Relaxed structures from a DFT study of N at the Σ5 (210)[001] symmetric tilt grain boundary in fcc Ir

They can include metastable forms and reference structures, such as a clean host or a free molecule. Learned potentials proposed many of the starting structures, and made any amorphous part.

A periodic cell (Ir150N), relaxed in r2SCAN with the first 25 atoms held:
151
Lattice="9.6125 4.2988 0 0 8.5976 0 0 0 26.6006" pbc="T T T"
Ir 0 0.479 1.174
Ir 1.923 4.778 1.174
Ir 5.767 4.778 1.174
Ir 3.845 9.077 1.174
Ir 7.69 9.077 1.174
Ir 0 3.017 1.84
Ir 3.845 3.017 1.84
Ir 1.923 7.316 1.84
Ir 5.767 7.316 1.84
Ir 7.69 11.615 1.84
Ir 0 2.996 24.702
Ir 3.845 2.996 24.702
Ir 1.923 7.295 24.702
Ir 5.767 7.295 24.702
Ir 7.69 11.594 24.702
Ir 0 0.45 25.368
Ir 1.923 4.749 25.368
Ir 5.767 4.749 25.368
Ir 3.845 9.048 25.368
Ir 7.69 9.048 25.368
Ir 1.922 2.208 26.577
Ir 0 6.507 26.577
Ir 3.845 6.507 26.577
Ir 7.69 6.507 26.577
Ir 5.767 10.806 26.577
Ir 1.922 1.299 2.746
Ir 0 5.599 2.745
Ir 3.845 5.599 2.744
Ir 7.69 5.599 2.746
Ir 5.767 9.898 2.744
Ir 1.923 3.856 3.641
Ir 5.767 3.858 3.641
Ir -0.001 8.156 3.641
Ir 3.845 8.156 3.64
Ir 7.689 8.156 3.64
Ir 1.923 6.456 4.446
Ir 5.767 6.455 4.448
Ir 9.611 6.454 4.448
Ir 7.689 10.754 4.446
Ir 3.845 2.155 4.45
Ir 3.846 4.73 5.32
Ir 7.691 4.73 5.322
Ir 1.923 9.03 5.324
Ir 5.767 9.03 5.321
Ir 9.61 9.03 5.318
Ir 1.922 3.016 6.213
Ir 5.769 3.016 6.224
Ir 0 7.314 6.224
Ir 3.844 7.312 6.221
Ir 7.69 7.312 6.224
Ir 0.004 1.307 7.01
Ir 1.92 5.603 6.995
Ir 5.768 5.606 7.003
Ir 3.841 9.904 7.005
Ir 7.688 9.905 6.999
Ir 0.004 3.887 7.898
Ir 3.845 3.889 7.906
Ir 7.692 3.887 7.909
Ir 1.922 8.187 7.908
Ir 5.763 8.186 7.904
Ir 1.917 2.158 8.793
Ir 0.003 6.459 8.775
Ir 3.841 6.461 8.771
Ir 7.697 6.463 8.778
Ir 5.761 10.757 8.769
Ir 1.921 4.76 9.576
Ir 5.763 4.755 9.586
Ir 9.611 4.759 9.594
Ir 3.836 9.061 9.593
Ir 7.687 9.063 9.579
Ir 3.836 3.027 10.477
Ir 1.939 7.303 10.477
Ir 5.774 7.321 10.46
Ir 9.61 7.327 10.49
Ir 7.691 11.618 10.474
Ir 0.001 5.579 11.368
Ir 3.863 5.597 11.386
Ir 7.684 5.6 11.374
Ir 5.756 9.909 11.386
Ir 1.99 1.279 11.459
Ir 7.637 8.184 12.042
Ir 5.772 3.845 12.062
Ir 1.937 3.882 12.058
Ir 3.876 8.117 12.067
Ir 9.585 12.377 12.053
N 1.03 0.948 13.263
Ir 3.929 2.119 13.274
Ir 1.946 6.349 13.277
Ir 5.778 6.386 13.273
Ir 9.476 6.814 13.264
Ir 7.706 10.721 13.269
Ir 5.775 3.826 14.478
Ir 1.942 3.861 14.481
Ir 3.875 8.096 14.472
Ir 7.639 8.166 14.497
Ir 9.586 12.35 14.494
Ir 1.986 1.26 15.079
Ir 0.003 5.559 15.175
Ir 3.865 5.58 15.157
Ir 7.688 5.584 15.164
Ir 5.76 9.893 15.154
Ir 0 3.008 16.048
Ir 3.837 3.008 16.062
Ir 1.94 7.284 16.064
Ir 5.775 7.303 16.078
Ir 7.692 11.6 16.068
Ir 0.001 0.439 16.944
Ir 3.837 9.039 16.944
Ir 1.923 4.738 16.963
Ir 5.765 4.734 16.953
Ir 7.688 9.042 16.96
Ir 1.919 2.136 17.747
Ir 0.004 6.436 17.767
Ir 3.843 6.439 17.77
Ir 7.699 6.442 17.761
Ir 5.762 10.735 17.771
Ir 0.005 3.866 18.643
Ir 3.847 3.868 18.635
Ir 7.694 3.867 18.633
Ir 1.923 8.167 18.633
Ir 5.764 8.165 18.636
Ir 0.004 1.284 19.529
Ir 1.921 5.58 19.544
Ir 5.769 5.583 19.537
Ir 3.841 9.882 19.534
Ir 7.689 9.883 19.541
Ir 1.924 2.992 20.325
Ir 5.771 2.992 20.315
Ir 0.003 7.29 20.316
Ir 3.846 7.289 20.318
Ir 7.691 7.289 20.315
Ir 3.847 4.705 21.22
Ir 7.692 4.706 21.218
Ir 1.923 9.007 21.217
Ir 5.768 9.007 21.219
Ir 9.611 9.007 21.222
Ir 3.847 2.132 22.091
Ir 1.924 6.432 22.095
Ir 5.768 6.431 22.093
Ir 9.611 6.43 22.093
Ir 7.69 10.73 22.095
Ir 1.924 3.831 22.898
Ir 5.768 3.833 22.899
Ir 0 8.131 22.898
Ir 3.845 8.131 22.899
Ir 7.689 8.131 22.899
Ir 1.923 1.276 23.793
Ir 0 5.575 23.794
Ir 3.846 5.576 23.795
Ir 7.69 5.575 23.793
Ir 5.768 9.874 23.795

A periodic cell (Ir150N), relaxed in r2SCAN with the first 25 atoms held:
151
Lattice="9.6125 4.2988 0 0 8.5976 0 0 0 26.6006" pbc="T T T"
Ir 0 0.479 1.174
Ir 1.923 4.778 1.174
Ir 5.767 4.778 1.174
Ir 3.845 9.077 1.174
Ir 7.69 9.077 1.174
Ir 0 3.017 1.84
Ir 3.845 3.017 1.84
Ir 1.923 7.316 1.84
Ir 5.767 7.316 1.84
Ir 7.69 11.615 1.84
Ir 0 2.996 24.702
Ir 3.845 2.996 24.702
Ir 1.923 7.295 24.702
Ir 5.767 7.295 24.702
Ir 7.69 11.594 24.702
Ir 0 0.45 25.368
Ir 1.923 4.749 25.368
Ir 5.767 4.749 25.368
Ir 3.845 9.048 25.368
Ir 7.69 9.048 25.368
Ir 1.922 2.208 26.577
Ir 0 6.507 26.577
Ir 3.845 6.507 26.577
Ir 7.69 6.507 26.577
Ir 5.767 10.806 26.577
Ir 1.919 1.304 2.742
Ir 3.842 5.608 2.735
Ir 7.686 5.607 2.739
Ir 5.764 9.903 2.741
Ir 9.61 9.904 2.742
Ir 1.916 3.862 3.635
Ir 5.762 3.865 3.635
Ir 3.837 8.165 3.638
Ir 7.684 8.166 3.639
Ir 9.604 12.464 3.636
Ir 3.837 2.167 4.441
Ir 1.913 6.467 4.444
Ir 5.759 6.467 4.442
Ir 9.603 6.467 4.444
Ir 7.683 10.765 4.444
Ir 7.679 4.75 5.313
Ir 3.835 4.752 5.299
Ir 1.908 9.044 5.317
Ir 5.756 9.041 5.315
Ir 9.603 9.044 5.315
Ir 1.91 3.036 6.214
Ir 5.75 3.031 6.201
Ir 3.828 7.331 6.217
Ir 7.679 7.336 6.22
Ir 9.597 11.632 6.215
Ir 1.908 5.63 6.99
Ir 5.755 5.634 6.992
Ir 9.596 5.627 6.998
Ir 3.825 9.923 6.994
Ir 7.676 9.926 6.995
Ir 3.825 3.926 7.869
Ir 7.663 3.915 7.888
Ir 1.904 8.207 7.901
Ir 5.75 8.211 7.902
Ir 9.602 8.217 7.905
Ir 5.757 10.779 8.736
Ir 1.895 2.185 8.765
Ir 3.82 6.49 8.779
Ir 7.674 6.496 8.77
Ir 9.584 10.787 8.77
Ir 1.909 4.776 9.566
Ir 5.744 4.81 9.577
Ir 9.576 4.787 9.567
Ir 3.825 9.08 9.587
Ir 7.661 9.095 9.585
Ir 3.924 3.091 10.376
Ir 7.632 11.667 10.443
Ir 1.889 7.323 10.487
Ir 5.747 7.357 10.478
Ir 9.597 7.36 10.486
Ir 1.778 1.188 11.348
Ir 3.835 5.641 11.402
Ir 7.666 5.632 11.398
Ir 5.76 9.924 11.408
Ir 9.496 9.948 11.359
N 2.921 2.608 11.977
Ir 5.77 3.9 12.075
Ir 3.832 8.18 12.076
Ir 7.656 8.165 12.077
Ir 9.53 12.457 12.063
Ir 1.752 4.163 12.193
Ir 5.771 6.38 13.299
Ir 9.566 6.363 13.338
Ir 1.916 6.519 13.314
Ir 7.685 10.672 13.294
Ir 3.963 2.034 13.516
Ir 1.958 3.732 14.532
Ir 5.8 3.773 14.495
Ir 0.011 8.087 14.486
Ir 3.889 8.081 14.499
Ir 7.706 8.083 14.492
Ir 1.924 1.237 15.189
Ir 3.86 5.542 15.152
Ir 7.695 5.549 15.165
Ir 0.014 5.55 15.157
Ir 5.836 9.833 15.221
Ir 0.009 2.967 16.068
Ir 3.891 2.955 16.096
Ir 1.94 7.265 16.054
Ir 5.786 7.267 16.081
Ir 7.716 11.566 16.078
Ir 0.015 0.403 16.963
Ir 1.948 4.704 16.954
Ir 5.782 4.704 16.956
Ir 3.864 8.997 16.97
Ir 7.734 8.99 16.983
Ir 1.942 2.11 17.782
Ir 0.025 6.408 17.772
Ir 3.859 6.408 17.77
Ir 7.708 6.403 17.777
Ir 5.796 10.703 17.79
Ir 7.705 3.838 18.647
Ir 1.938 8.139 18.643
Ir 5.786 8.135 18.649
Ir 0.023 3.838 18.653
Ir 3.862 3.842 18.66
Ir 0.015 1.257 19.543
Ir 1.938 5.555 19.537
Ir 5.78 5.556 19.541
Ir 3.858 9.857 19.546
Ir 7.706 9.857 19.549
Ir 1.936 2.969 20.326
Ir 5.781 2.969 20.331
Ir 0.016 7.267 20.324
Ir 3.858 7.267 20.322
Ir 7.705 7.267 20.326
Ir 0.013 4.691 21.228
Ir 3.854 4.693 21.231
Ir 7.698 4.69 21.225
Ir 1.931 8.989 21.227
Ir 5.778 8.989 21.226
Ir 0.007 2.119 22.097
Ir 3.856 2.119 22.1
Ir 1.93 6.419 22.098
Ir 5.776 6.418 22.096
Ir 7.698 10.717 22.098
Ir 1.93 3.821 22.905
Ir 5.775 3.822 22.906
Ir 0.005 8.12 22.902
Ir 3.852 8.12 22.901
Ir 7.698 8.12 22.903
Ir 1.926 1.269 23.796
Ir 0.004 5.569 23.797
Ir 3.848 5.569 23.797
Ir 7.693 5.57 23.797
Ir 5.771 9.868 23.799

A periodic cell (Ir150N), relaxed in r2SCAN with the first 25 atoms held:
151
Lattice="9.6125 4.2988 0 0 8.5976 0 0 0 26.6006" pbc="T T T"
Ir 0 0.479 1.174
Ir 1.923 4.778 1.174
Ir 5.767 4.778 1.174
Ir 3.845 9.077 1.174
Ir 7.69 9.077 1.174
Ir 0 3.017 1.84
Ir 3.845 3.017 1.84
Ir 1.923 7.316 1.84
Ir 5.767 7.316 1.84
Ir 7.69 11.615 1.84
Ir 0 2.996 24.702
Ir 3.845 2.996 24.702
Ir 1.923 7.295 24.702
Ir 5.767 7.295 24.702
Ir 7.69 11.594 24.702
Ir 0 0.45 25.368
Ir 1.923 4.749 25.368
Ir 5.767 4.749 25.368
Ir 3.845 9.048 25.368
Ir 7.69 9.048 25.368
Ir 1.922 2.208 26.577
Ir 0 6.507 26.577
Ir 3.845 6.507 26.577
Ir 7.69 6.507 26.577
Ir 5.767 10.806 26.577
Ir 1.926 1.293 2.743
Ir 0.004 5.592 2.742
Ir 3.848 5.593 2.742
Ir 7.693 5.593 2.742
Ir 5.772 9.891 2.74
Ir 1.93 3.846 3.634
Ir 5.775 3.847 3.633
Ir 0.006 8.145 3.637
Ir 3.853 8.145 3.637
Ir 7.698 8.145 3.636
Ir 0.008 2.142 4.444
Ir 3.856 2.142 4.441
Ir 1.93 6.442 4.442
Ir 5.776 6.441 4.444
Ir 7.698 10.74 4.442
Ir 0.014 4.713 5.311
Ir 3.855 4.715 5.309
Ir 7.699 4.713 5.315
Ir 1.932 9.012 5.313
Ir 5.778 9.011 5.314
Ir 1.937 2.991 6.212
Ir 5.781 2.992 6.208
Ir 0.016 7.29 6.214
Ir 3.858 7.29 6.217
Ir 7.705 7.289 6.213
Ir 0.016 1.279 6.996
Ir 1.94 5.577 7.001
Ir 5.781 5.578 6.997
Ir 3.86 9.878 6.993
Ir 7.708 9.878 6.991
Ir 0.025 3.857 7.887
Ir 3.864 3.862 7.881
Ir 7.707 3.857 7.893
Ir 1.939 8.158 7.897
Ir 5.788 8.154 7.891
Ir 1.943 2.13 8.758
Ir 0.027 6.428 8.767
Ir 3.861 6.428 8.769
Ir 7.709 6.422 8.763
Ir 5.798 10.722 8.75
Ir 0.017 0.423 9.576
Ir 1.949 4.724 9.582
Ir 5.784 4.723 9.582
Ir 3.865 9.017 9.569
Ir 7.735 9.009 9.554
Ir 3.893 2.972 10.444
Ir 0.011 2.984 10.471
Ir 1.941 7.282 10.486
Ir 5.788 7.283 10.459
Ir 7.718 11.583 10.461
Ir 5.838 9.848 11.32
Ir 1.926 1.253 11.352
Ir 0.012 5.566 11.382
Ir 3.862 5.558 11.387
Ir 7.697 5.564 11.377
Ir 1.96 3.752 12.006
Ir 5.803 3.79 12.043
Ir 3.89 8.098 12.041
Ir 7.708 8.101 12.047
Ir 0.015 8.104 12.054
Ir 3.967 2.05 13.023
Ir 5.772 6.381 13.243
Ir 9.566 6.371 13.205
Ir 1.919 6.515 13.215
Ir 7.685 10.675 13.253
Ir 1.753 4.158 14.348
Ir 5.77 3.886 14.464
Ir 3.832 8.169 14.463
Ir 7.657 8.152 14.463
Ir 9.532 12.444 14.476
N 2.914 2.599 14.564
Ir 3.837 5.633 15.138
Ir 7.668 5.621 15.144
Ir 5.761 9.914 15.134
Ir 1.779 1.174 15.194
Ir 9.497 9.938 15.184
Ir 1.889 7.31 16.054
Ir 5.747 7.345 16.062
Ir 9.599 7.347 16.052
Ir 7.633 11.655 16.095
Ir 3.922 3.078 16.163
Ir 1.91 4.761 16.974
Ir 5.744 4.796 16.961
Ir 9.575 4.771 16.972
Ir 3.826 9.065 16.952
Ir 7.662 9.081 16.953
Ir 1.895 2.169 17.776
Ir 3.821 6.474 17.761
Ir 7.674 6.481 17.77
Ir 5.757 10.764 17.803
Ir 9.583 10.771 17.772
Ir 1.904 8.191 18.641
Ir 5.75 8.194 18.639
Ir 9.602 8.201 18.636
Ir 3.826 3.91 18.671
Ir 7.663 3.898 18.653
Ir 5.755 5.615 19.547
Ir 9.595 5.609 19.541
Ir 3.825 9.905 19.545
Ir 7.675 9.908 19.544
Ir 1.907 5.611 19.55
Ir 1.911 3.017 20.325
Ir 5.751 3.011 20.338
Ir 3.829 7.311 20.322
Ir 7.68 7.317 20.319
Ir 9.599 11.612 20.324
Ir 3.835 4.732 21.241
Ir 7.679 4.729 21.227
Ir 1.908 9.024 21.223
Ir 5.756 9.021 21.224
Ir 9.603 9.024 21.225
Ir 3.838 2.145 22.1
Ir 1.914 6.446 22.097
Ir 5.76 6.445 22.099
Ir 9.604 6.445 22.097
Ir 7.683 10.744 22.097
Ir 1.916 3.839 22.904
Ir 5.762 3.841 22.904
Ir 3.838 8.141 22.901
Ir 7.685 8.143 22.9
Ir 9.604 12.441 22.903
Ir 1.919 1.281 23.797
Ir 3.842 5.586 23.804
Ir 7.685 5.584 23.8
Ir 5.764 9.88 23.798
Ir 9.61 9.881 23.798

A periodic cell (Ir150N), relaxed in r2SCAN with the first 25 atoms held:
151
Lattice="9.6125 4.2988 0 0 8.5976 0 0 0 26.6006" pbc="T T T"
Ir 0 0.479 1.174
Ir 1.923 4.778 1.174
Ir 5.767 4.778 1.174
Ir 3.845 9.077 1.174
Ir 7.69 9.077 1.174
Ir 0 3.017 1.84
Ir 3.845 3.017 1.84
Ir 1.923 7.316 1.84
Ir 5.767 7.316 1.84
Ir 7.69 11.615 1.84
Ir 0 2.996 24.702
Ir 3.845 2.996 24.702
Ir 1.923 7.295 24.702
Ir 5.767 7.295 24.702
Ir 7.69 11.594 24.702
Ir 0 0.45 25.368
Ir 1.923 4.749 25.368
Ir 5.767 4.749 25.368
Ir 3.845 9.048 25.368
Ir 7.69 9.048 25.368
Ir 1.922 2.208 26.577
Ir 0 6.507 26.577
Ir 3.845 6.507 26.577
Ir 7.69 6.507 26.577
Ir 5.767 10.806 26.577
Ir 1.922 1.309 2.744
Ir -0.001 5.609 2.739
Ir 3.845 5.609 2.739
Ir 7.689 5.608 2.742
Ir 5.768 9.906 2.742
Ir 1.923 3.871 3.638
Ir 5.768 3.871 3.64
Ir -0.001 8.171 3.64
Ir 3.845 8.171 3.64
Ir 7.689 8.17 3.64
Ir -0.001 2.174 4.447
Ir 3.845 2.174 4.447
Ir 1.922 6.475 4.438
Ir 5.766 6.473 4.444
Ir 7.69 10.772 4.444
Ir 3.846 4.756 5.313
Ir 7.687 4.755 5.32
Ir 1.922 9.052 5.321
Ir 5.768 9.054 5.32
Ir 9.609 9.055 5.313
Ir 1.922 3.044 6.21
Ir 5.767 3.046 6.222
Ir 0 7.345 6.221
Ir 3.844 7.345 6.221
Ir 7.69 7.345 6.222
Ir 0 1.34 7
Ir 1.922 5.643 6.979
Ir 5.768 5.642 6.998
Ir 3.845 9.937 7
Ir 7.689 9.941 6.998
Ir 0.005 3.929 7.889
Ir 3.839 3.93 7.888
Ir 7.695 3.93 7.907
Ir 1.922 8.226 7.908
Ir 5.762 8.229 7.907
Ir 1.922 2.208 8.78
Ir 0 6.511 8.774
Ir 3.844 6.511 8.774
Ir 7.69 6.502 8.773
Ir 5.767 10.801 8.773
Ir 1.921 4.817 9.543
Ir 0.014 0.512 9.597
Ir 5.761 4.81 9.58
Ir 3.829 9.11 9.597
Ir 7.694 9.108 9.58
Ir 3.847 3.091 10.448
Ir 9.608 7.389 10.447
Ir 1.922 7.365 10.493
Ir 5.774 7.363 10.463
Ir 7.681 11.662 10.463
Ir 1.921 1.354 11.423
Ir 7.677 5.628 11.387
Ir 3.864 5.655 11.387
Ir 5.778 9.927 11.386
Ir 9.591 9.954 11.386
Ir 1.92 4.033 12.012
Ir 5.769 3.89 12.056
Ir 3.876 8.179 12.079
Ir 7.686 8.189 12.056
Ir 9.579 12.478 12.08
Ir 3.967 2.164 13.21
Ir 9.49 6.463 13.21
Ir 1.923 6.383 13.309
Ir 5.769 6.365 13.296
Ir 7.689 10.665 13.296
N 1.923 1.888 13.48
Ir 1.924 3.735 14.455
Ir 5.779 3.761 14.484
Ir 3.859 8.03 14.483
Ir 7.68 8.06 14.485
Ir 9.601 12.328 14.483
Ir -0.001 5.515 15.16
Ir 3.848 5.516 15.16
Ir 7.686 5.531 15.156
Ir 5.773 9.829 15.155
Ir 1.923 1.13 15.281
Ir 3.866 2.97 16.103
Ir 1.923 7.218 16.065
Ir 5.771 7.249 16.068
Ir 9.592 7.269 16.103
Ir 7.687 11.548 16.068
Ir 1.923 4.669 16.938
Ir 5.777 4.69 16.947
Ir 7.681 8.989 16.947
Ir 9.604 4.681 16.958
Ir 3.855 8.98 16.959
Ir 1.922 2.093 17.791
Ir 3.848 6.384 17.773
Ir 7.687 6.392 17.777
Ir 5.771 10.691 17.777
Ir 9.61 10.683 17.773
Ir 7.694 3.826 18.643
Ir 1.923 8.119 18.649
Ir 5.765 8.125 18.643
Ir 0.005 3.83 18.651
Ir 3.842 3.83 18.651
Ir 0 1.247 19.541
Ir 1.922 5.547 19.538
Ir 5.77 5.546 19.539
Ir 3.845 9.844 19.541
Ir 7.688 9.846 19.538
Ir 1.923 2.961 20.341
Ir 5.766 2.958 20.326
Ir 0.001 7.255 20.321
Ir 3.847 7.255 20.321
Ir 7.693 7.258 20.325
Ir -0.001 4.682 21.224
Ir 3.845 4.682 21.224
Ir 7.689 4.682 21.225
Ir 1.922 8.98 21.225
Ir 5.768 8.98 21.224
Ir 0.002 2.113 22.096
Ir 3.845 2.113 22.096
Ir 1.923 6.412 22.096
Ir 5.768 6.412 22.094
Ir 7.69 10.711 22.094
Ir 1.923 3.818 22.908
Ir 5.767 3.817 22.903
Ir -0.001 8.115 22.902
Ir 3.846 8.115 22.902
Ir 7.692 8.116 22.903
Ir 1.922 1.267 23.795
Ir -0.001 5.567 23.797
Ir 3.846 5.566 23.797
Ir 7.69 5.564 23.795
Ir 5.767 9.864 23.795

A periodic cell (Ir150N), relaxed in r2SCAN with the first 25 atoms held:
151
Lattice="9.6125 4.2988 0 0 8.5976 0 0 0 26.6006" pbc="T T T"
Ir 0 0.479 1.174
Ir 1.923 4.778 1.174
Ir 5.767 4.778 1.174
Ir 3.845 9.077 1.174
Ir 7.69 9.077 1.174
Ir 0 3.017 1.84
Ir 3.845 3.017 1.84
Ir 1.923 7.316 1.84
Ir 5.767 7.316 1.84
Ir 7.69 11.615 1.84
Ir 0 2.996 24.702
Ir 3.845 2.996 24.702
Ir 1.923 7.295 24.702
Ir 5.767 7.295 24.702
Ir 7.69 11.594 24.702
Ir 0 0.45 25.368
Ir 1.923 4.749 25.368
Ir 5.767 4.749 25.368
Ir 3.845 9.048 25.368
Ir 7.69 9.048 25.368
Ir 1.922 2.208 26.577
Ir 0 6.507 26.577
Ir 3.845 6.507 26.577
Ir 7.69 6.507 26.577
Ir 5.767 10.806 26.577
Ir 1.922 1.3 2.74
Ir 0 5.598 2.743
Ir 3.845 5.598 2.743
Ir 7.69 5.599 2.74
Ir 5.767 9.898 2.74
Ir 1.922 3.856 3.638
Ir 5.768 3.855 3.637
Ir 3.846 8.154 3.636
Ir 7.689 8.155 3.638
Ir 9.611 12.453 3.636
Ir -0.001 2.154 4.442
Ir 3.845 2.154 4.442
Ir 1.922 6.453 4.445
Ir 5.768 6.452 4.445
Ir 7.689 10.751 4.444
Ir -0.001 4.728 5.314
Ir 3.844 4.728 5.314
Ir 7.688 4.728 5.316
Ir 1.922 9.029 5.307
Ir 5.768 9.027 5.316
Ir 1.923 3.01 6.216
Ir 5.766 3.01 6.216
Ir 0.002 7.31 6.215
Ir 3.843 7.31 6.215
Ir 7.691 7.309 6.217
Ir 0.001 1.302 6.992
Ir 1.923 5.599 6.998
Ir 5.766 5.601 6.997
Ir 3.844 9.9 6.992
Ir 7.691 9.899 6.997
Ir 0.002 3.881 7.897
Ir 3.844 3.881 7.897
Ir 7.691 3.883 7.892
Ir 1.923 8.184 7.89
Ir 5.767 8.181 7.891
Ir 1.923 2.159 8.766
Ir 0.001 6.456 8.764
Ir 3.844 6.456 8.765
Ir 7.692 6.455 8.768
Ir 5.766 10.754 8.768
Ir 0.001 0.459 9.57
Ir 1.922 4.756 9.578
Ir 5.763 4.754 9.579
Ir 3.844 9.057 9.569
Ir 7.694 9.054 9.579
Ir 0 3.007 10.478
Ir 3.844 3.007 10.479
Ir 1.922 7.315 10.468
Ir 5.781 7.318 10.451
Ir 7.676 11.617 10.451
Ir 1.922 1.275 11.376
Ir 3.855 5.584 11.367
Ir 7.674 5.593 11.383
Ir 5.783 9.892 11.382
Ir 9.602 9.882 11.366
Ir 3.875 8.131 12.017
Ir 9.582 12.43 12.017
Ir 1.922 3.826 12.052
Ir 5.767 3.838 12.056
Ir 7.691 8.137 12.056
Ir 1.922 6.4 13.094
Ir 3.871 2.112 13.197
Ir 9.587 6.41 13.198
Ir 5.77 6.394 13.281
Ir 7.69 10.694 13.278
N 1.924 8.018 14.381
Ir 3.962 8.142 14.447
Ir 9.499 12.44 14.449
Ir 5.775 3.826 14.473
Ir 1.924 3.873 14.459
Ir 7.685 8.124 14.473
Ir 1.923 1.347 15.102
Ir 3.866 5.563 15.158
Ir 7.685 5.591 15.151
Ir 5.773 9.89 15.151
Ir 9.592 9.863 15.157
Ir 0.011 3.005 16.056
Ir 3.836 3.005 16.056
Ir 5.777 7.296 16.077
Ir 7.681 11.596 16.077
Ir 1.923 7.252 16.18
Ir 1.923 4.743 16.955
Ir 5.761 4.745 16.952
Ir 9.598 4.757 16.981
Ir 7.697 9.044 16.951
Ir 3.861 9.056 16.98
Ir 1.923 2.147 17.765
Ir 3.858 6.446 17.787
Ir 7.694 6.451 17.773
Ir 5.764 10.75 17.774
Ir 9.601 10.745 17.787
Ir 0 3.867 18.643
Ir 3.846 3.867 18.643
Ir 7.684 3.874 18.64
Ir 5.776 8.173 18.64
Ir 1.923 8.187 18.67
Ir 0.001 1.291 19.548
Ir 5.766 5.59 19.539
Ir 3.843 9.888 19.548
Ir 7.692 9.889 19.539
Ir 1.922 5.586 19.55
Ir 1.923 2.998 20.321
Ir 5.769 2.997 20.323
Ir 3.85 7.295 20.33
Ir 7.69 7.296 20.323
Ir 9.61 11.594 20.33
Ir 3.846 4.708 21.223
Ir 7.691 4.712 21.227
Ir 1.922 9.01 21.232
Ir 5.766 9.01 21.228
Ir 9.611 9.007 21.223
Ir 0 2.134 22.1
Ir 3.847 2.134 22.1
Ir 1.923 6.432 22.097
Ir 5.769 6.434 22.095
Ir 7.689 10.732 22.095
Ir 1.923 3.833 22.902
Ir 5.768 3.834 22.902
Ir 0.002 8.131 22.906
Ir 3.844 8.13 22.906
Ir 7.69 8.133 22.902
Ir 1.922 1.278 23.799
Ir 0 5.576 23.797
Ir 3.845 5.575 23.797
Ir 7.689 5.577 23.797
Ir 5.768 9.876 23.798
